Relaxed surfaces of TlKAl2As4S10 (P1)

Miller indices refer to the conventional cell with roughly a = 7.8 Å, b = 7.4 Å, c = 8.8 Å, alpha = 76.0°, beta = 75.3°, gamma = 71.8°. A slab's termination, or an adsorbate's site, needn't be the most stable one. Unless it was free, the lattice is the bulk crystal's, which may come from another functional.

A (11-1) slab (6 Al, 12 As, 3 K, 30 S and 3 Tl atoms), relaxed in r2SCAN with the first 27 atoms held:
54
Lattice="8.9416 0 0 -4.0033 12.2037 0 0 0 29.616" pbc="T T F"
S 1.155 6.514 12.022
As -1.022 5.855 12.128
K 0.22 0.59 12.335
S 2.589 3.017 12.387
Al 2.355 5.097 13.276
S 4.482 5.914 13.272
As 4.221 8.161 13.306
S -2.574 8.819 13.351
S -0.646 12.054 13.425
As 3.365 1.985 14.248
S 5.54 2.654 14.165
Tl 0.618 8.905 14.449
S 2.971 11.361 14.512
Al 6.739 1.233 15.413
S -0.074 2.044 15.395
As -0.326 4.294 15.432
S 1.818 4.959 15.457
S 3.735 8.191 15.544
S -3.017 10.985 16.265
As 3.748 10.326 16.371
K 4.989 5.061 16.577
S -1.583 7.488 16.63
As 4.053 0.428 17.548
Al -1.817 9.568 17.518
S 0.31 10.385 17.514
S 6.199 1.087 17.594
S -0.815 4.322 17.667
S 2.73 10.9 8.178
S 6.11 2.619 8.398
K 0.572 8.403 8.372
S 3.627 7.666 8.73
As -0.855 3.434 9.124
Al 6.896 0.661 9.238
S 0.094 1.42 9.327
As 3.627 9.536 9.822
S -3.114 10.344 9.796
Tl 4.533 5.135 10.119
S -1.78 6.923 10.275
Al -2 9.013 11.162
As 0.015 12.028 11.212
S 0.157 9.755 11.282
S 6.175 0.363 11.39
S 7.674 3.739 11.412
S 2.975 3.533 18.112
Tl 0.543 1.363 18.457
As -0.921 6.418 18.534
S 1.248 6.99 18.83
As 4.464 8.15 18.881
Al 2.399 5.22 19.528
S -2.663 9.124 19.62
S 3.468 0.548 19.776
S 4.452 6.315 20.012
As 3.905 2.792 20.061
S 2.214 3.766 21.244

A (11-1) slab (6 Al, 12 As, 3 K, 30 S and 3 Tl atoms), relaxed in r2SCAN with the first 22 atoms held:
54
Lattice="8.9416 0 0 -4.0033 12.2037 0 0 0 28.0867" pbc="T T F"
S -3.233 10.386 11.738
As 3.533 9.718 11.822
Tl 4.79 4.434 12.022
S -1.799 6.89 12.085
S 5.99 0.488 13.031
Al -2.034 8.965 12.986
S 0.095 9.777 12.969
As -0.157 12.026 13.005
S -1.035 3.72 13.118
S 1.155 6.514 13.838
As -1.022 5.855 13.944
K 0.22 0.59 14.15
S 2.589 3.017 14.203
Al 2.355 5.097 15.091
S 4.482 5.914 15.087
As 4.221 8.161 15.122
S -2.574 8.819 15.167
S -0.646 12.054 15.24
S 5.54 2.654 15.981
As 3.365 1.985 16.064
Tl 0.618 8.905 16.265
S 2.971 11.361 16.327
Tl 5.155 10.77 7.619
S 2.093 2.087 7.872
S -0.756 11.003 7.936
S 5.871 8.155 8.542
As 3.947 7.249 8.836
S 4.65 5.058 8.935
As 2.83 0.408 9.268
Al 3.09 3.477 9.252
S 4.853 1.761 9.619
K 0.119 8.529 9.812
S 2.709 10.761 9.967
Al 6.43 0.652 10.826
S -0.385 1.438 10.795
As -0.416 3.673 10.867
S 1.799 4.211 10.967
S 3.415 7.571 11.145
Al 6.665 1.222 17.266
As -0.449 4.312 17.266
S 1.72 4.953 17.296
S 3.677 8.144 17.354
S -0.196 2.082 17.467
As 3.753 10.251 18.171
K 4.903 5.256 18.302
S -3.005 10.773 18.257
S -0.23 7.915 18.837
As 0.628 11.257 18.972
S 5.547 0.993 19.284
S -1.105 4.525 19.504
Al -1.894 9.302 19.554
As -0.901 6.587 20.522
S 6.009 7.648 20.667
S -0.683 10.998 20.657

A (100) slab (4 Al, 8 As, 2 K, 20 S and 2 Tl atoms), relaxed in r2SCAN with the first 14 atoms held:
36
Lattice="7.4428 0 0 -2.1324 8.56 0 0 0 29.6786" pbc="T T F"
S 5.854 0.761 12.177
Al -0.084 5.444 12.695
K 3.859 3.579 12.897
As -1.974 8.237 13.185
S 1.373 7.03 13.348
S -0.8 4.481 14.632
As 0.713 2.849 15.046
S 4.584 7.326 15.075
S 4.02 1.406 15.497
S 2.278 4.331 15.815
Al 5.907 0.442 16.322
Tl 0.261 7.157 16.533
As 4.026 3.247 16.817
S -0.074 2.022 16.979
S 5.064 1.822 7.837
As 4.815 4.111 7.774
S -0.722 5.256 8.022
S 1.398 2.595 8.212
As 1.105 4.583 9.241
Tl 7.355 0.124 9.285
Al 3.355 2.134 9.268
S 4.042 4.187 9.9
S 2.747 0.755 10.928
S 0.531 3.784 11.315
As 2.217 7.777 11.407
S 5.471 6.412 11.882
S 3.349 8.105 18.4
S 0.833 5.237 18.581
S 3.091 2.261 18.69
As 4.903 6.468 18.744
Al 2.33 4.061 19.801
K 6.126 2.639 19.974
S -1.127 7.59 20.143
S 4.028 5.369 20.497
As 0.789 6.373 20.511
S 0.922 4.261 21.597

A (21-3) slab (12 Al, 24 As, 6 K, 60 S and 6 Tl atoms), relaxed in r2SCAN with the first 48 atoms held:
108
Lattice="14.4899 0 0 -5.694 16.2546 0 0 0 29.1757" pbc="T T F"
S 11.032 3.343 11.808
S 8.185 11.473 11.805
As 6.543 0.447 13.184
S 4.071 3.12 13.246
S 8.994 5.523 13.218
As 3.702 8.577 13.19
S 1.228 11.241 13.245
S 6.141 13.651 13.214
Tl 2.717 -0.001 13.284
K -0.152 8.142 13.281
S 8.269 1.84 13.534
Al 2.953 5.081 13.525
As 8.101 7.615 13.463
S 5.429 9.973 13.519
Al 0.114 13.205 13.511
As 5.252 15.746 13.463
S 12.744 0.872 13.677
S 9.888 9.008 13.695
S 4.635 6.599 13.773
S 1.788 14.729 13.77
As 0.145 3.703 15.149
S 5.438 0.652 15.18
Tl 10.81 3.255 15.249
S 12.163 6.376 15.211
S 2.597 8.779 15.183
K 7.94 11.398 15.247
As -2.696 11.834 15.156
S 9.32 14.497 15.21
As 4.549 2.748 15.428
As 1.703 10.871 15.428
Al 13.9 0.207 15.476
S 1.872 5.097 15.499
Al 11.045 8.338 15.491
S -0.968 13.229 15.485
S 6.346 4.128 15.642
S 1.084 1.73 15.736
S -1.763 9.855 15.739
S 3.49 12.264 15.661
S -0.96 3.909 17.145
As 8.238 6.96 17.115
S -3.801 12.036 17.149
As 5.397 15.09 17.121
S 8.617 1.499 17.176
Tl 4.412 6.511 17.215
S 5.765 9.632 17.177
K 1.543 14.655 17.212
As -1.849 6.004 17.394
As -4.694 14.127 17.394
S 0.655 0.179 8.271
S 2.804 3.2 8.347
S -2.455 8.155 8.309
As -1.175 9.801 9.208
S -0.553 4.836 9.296
S -3.435 12.938 9.279
As 1.97 1.65 9.367
K 12.408 1.724 9.378
Tl 9.42 9.923 9.361
S 8.168 2.489 9.755
Al -1.364 6.88 9.816
S 5.215 10.535 9.787
Al -4.177 14.989 9.808
S 0.283 8.393 10.161
S 3.288 0.114 10.286
S -2.439 10.237 11.138
Tl 3.652 12.427 11.077
S 0.673 2.188 11.194
K 6.322 4.576 11.186
As 10.197 5.356 11.25
As 7.313 13.473 11.229
S 7.602 8.017 11.298
S 4.742 16.15 11.316
As -0.011 4.349 11.424
As -2.934 12.433 11.434
Al 9.271 1.884 11.473
Al 6.423 10.007 11.461
S -0.965 13.617 11.59
S 1.866 5.648 11.66
S 9.062 14.846 11.693
S 11.974 6.662 11.766
S 12.805 0.235 17.474
Al 7.475 3.509 17.458
S 9.964 8.346 17.489
Al 4.596 11.621 17.483
S 9.162 4.995 17.727
S -0.107 7.505 17.678
S 6.29 13.118 17.755
S -2.891 15.448 17.917
S -0.166 12.674 18.53
K 0.86 1.792 18.942
As 4.821 1.798 18.896
Tl -2.011 10.168 18.988
As 1.877 10.048 19.075
Al 1.189 6.727 19.239
S 7.14 7.261 19.163
S 4.332 15.39 19.188
As 8.707 0.909 19.267
As 6.344 9.31 19.272
Al -1.474 14.401 19.298
S 6.446 3.271 19.439
S 3.537 11.487 19.492
S 2.811 8.084 19.844
S 0.02 16.143 19.751
As 3.4 4.594 20.245
S 1.1 4.793 20.22
S 3.492 2.413 20.685
As 0.344 12.65 20.753
S 0.589 10.35 20.962
S -1.805 13.246 21.23

A (21-3) slab (12 Al, 24 As, 6 K, 60 S and 6 Tl atoms), relaxed in r2SCAN with the first 48 atoms held:
108
Lattice="14.4899 0 0 -5.694 16.2546 0 0 0 29.1757" pbc="T T F"
S 11.032 3.343 11.808
S 8.185 11.473 11.805
As 6.543 0.447 13.184
S 4.071 3.12 13.246
S 8.994 5.523 13.218
As 3.702 8.577 13.19
S 1.228 11.241 13.245
S 6.141 13.651 13.214
Tl 2.717 -0.001 13.284
K -0.152 8.142 13.281
S 8.269 1.84 13.534
Al 2.953 5.081 13.525
As 8.101 7.615 13.463
S 5.429 9.973 13.519
Al 0.114 13.205 13.511
As 5.252 15.746 13.463
S 12.744 0.872 13.677
S 9.888 9.008 13.695
S 4.635 6.599 13.773
S 1.788 14.729 13.77
As 0.145 3.703 15.149
S 5.438 0.652 15.18
Tl 10.81 3.255 15.249
S 12.163 6.376 15.211
S 2.597 8.779 15.183
K 7.94 11.398 15.247
As -2.696 11.834 15.156
S 9.32 14.497 15.21
As 4.549 2.748 15.428
As 1.703 10.871 15.428
Al 13.9 0.207 15.476
S 1.872 5.097 15.499
Al 11.045 8.338 15.491
S -0.968 13.229 15.485
S 6.346 4.128 15.642
S 1.084 1.73 15.736
S -1.763 9.855 15.739
S 3.49 12.264 15.661
S -0.96 3.909 17.145
As 8.238 6.96 17.115
S -3.801 12.036 17.149
As 5.397 15.09 17.121
S 8.617 1.499 17.176
Tl 4.412 6.511 17.215
S 5.765 9.632 17.177
K 1.543 14.655 17.212
As -1.849 6.004 17.394
As -4.694 14.127 17.394
S 0.649 0.175 8.267
S 2.802 3.194 8.339
S -2.444 8.159 8.303
As -1.163 9.802 9.207
S -0.554 4.835 9.293
S -3.433 12.937 9.276
As 1.966 1.647 9.36
K 12.411 1.723 9.379
Tl 9.442 9.915 9.369
S 8.163 2.487 9.757
Al -1.363 6.88 9.814
S 5.199 10.543 9.801
Al -4.179 14.987 9.802
S 0.288 8.389 10.163
S 3.284 0.114 10.279
S -2.431 10.24 11.136
Tl 3.663 12.444 11.139
S 0.671 2.184 11.189
K 6.321 4.572 11.202
As 10.195 5.355 11.248
As 7.314 13.473 11.228
S 7.604 8.017 11.295
S 4.742 16.148 11.314
As -0.011 4.346 11.421
As -2.928 12.436 11.431
Al 9.272 1.884 11.474
Al 6.426 10.005 11.464
S -0.96 13.62 11.588
S 1.867 5.645 11.659
S 9.062 14.844 11.69
S 11.97 6.664 11.76
S 12.809 0.236 17.473
Al 7.469 3.498 17.461
S 9.971 8.337 17.493
Al 4.598 11.617 17.484
S 9.151 4.988 17.731
S -0.107 7.499 17.688
S 6.292 13.114 17.746
S -2.891 15.439 17.912
S -0.158 12.664 18.53
K 0.847 1.781 18.945
As 4.818 1.753 18.905
Tl -2.024 10.192 19.015
As 1.88 10.036 19.07
S 7.131 7.247 19.155
S 4.339 15.38 19.183
As 8.805 0.964 19.279
Al 1.186 6.718 19.251
As 6.374 9.312 19.269
Al -1.487 14.383 19.302
S 6.421 3.253 19.433
S 3.534 11.479 19.491
S 2.814 8.07 19.84
S -0.01 16.109 19.788
S 1.089 4.784 20.238
As 3.382 4.577 20.328
S 3.469 2.384 20.681
As 0.327 12.628 20.758
S 0.59 10.331 20.956
S -1.84 13.184 21.209

A (010) slab (4 Al, 8 As, 2 K, 20 S and 2 Tl atoms), relaxed in r2SCAN with the first 14 atoms held:
36
Lattice="7.7934 0 0 2.2301 8.535 0 0 0 29.6419" pbc="T T F"
As 7.324 4.525 12.185
Tl 10.012 8.507 12.369
Al 4.409 2.485 12.672
S 3.811 4.525 13.375
S 8.258 3.185 13.788
S 5.182 1.057 14.23
S 4.547 7.71 14.74
S 9.039 6.35 14.82
As 2.142 4.271 14.902
As 3.466 0.888 15.669
K 6.168 4.881 15.871
Al 2.779 7.388 16.14
S 7.739 0.894 16.84
S 6.634 8.083 17.273
S 2.082 6.483 7.835
S 6.178 5.819 8.335
K 3.795 3.559 8.964
As 3.298 7.99 9.02
Al 8.189 6.241 9.278
S 4.756 6.543 9.854
S 7.775 8.286 10.183
S 8.988 4.702 10.718
S 6.163 2.816 11.265
S 2.844 1.445 11.36
As 6.032 7.93 11.481
S 3.475 5.88 17.675
S 5.165 2.789 18.091
As 6.059 0.713 18.34
S 8.425 4.011 18.423
Tl 2.444 1.559 19.26
As 1.908 5.71 19.299
Al 6.482 3.97 19.598
S 5.92 6.071 20.136
S 2.875 4.285 20.785
S 6.049 3.086 21.616
As 4.898 5.008 21.811
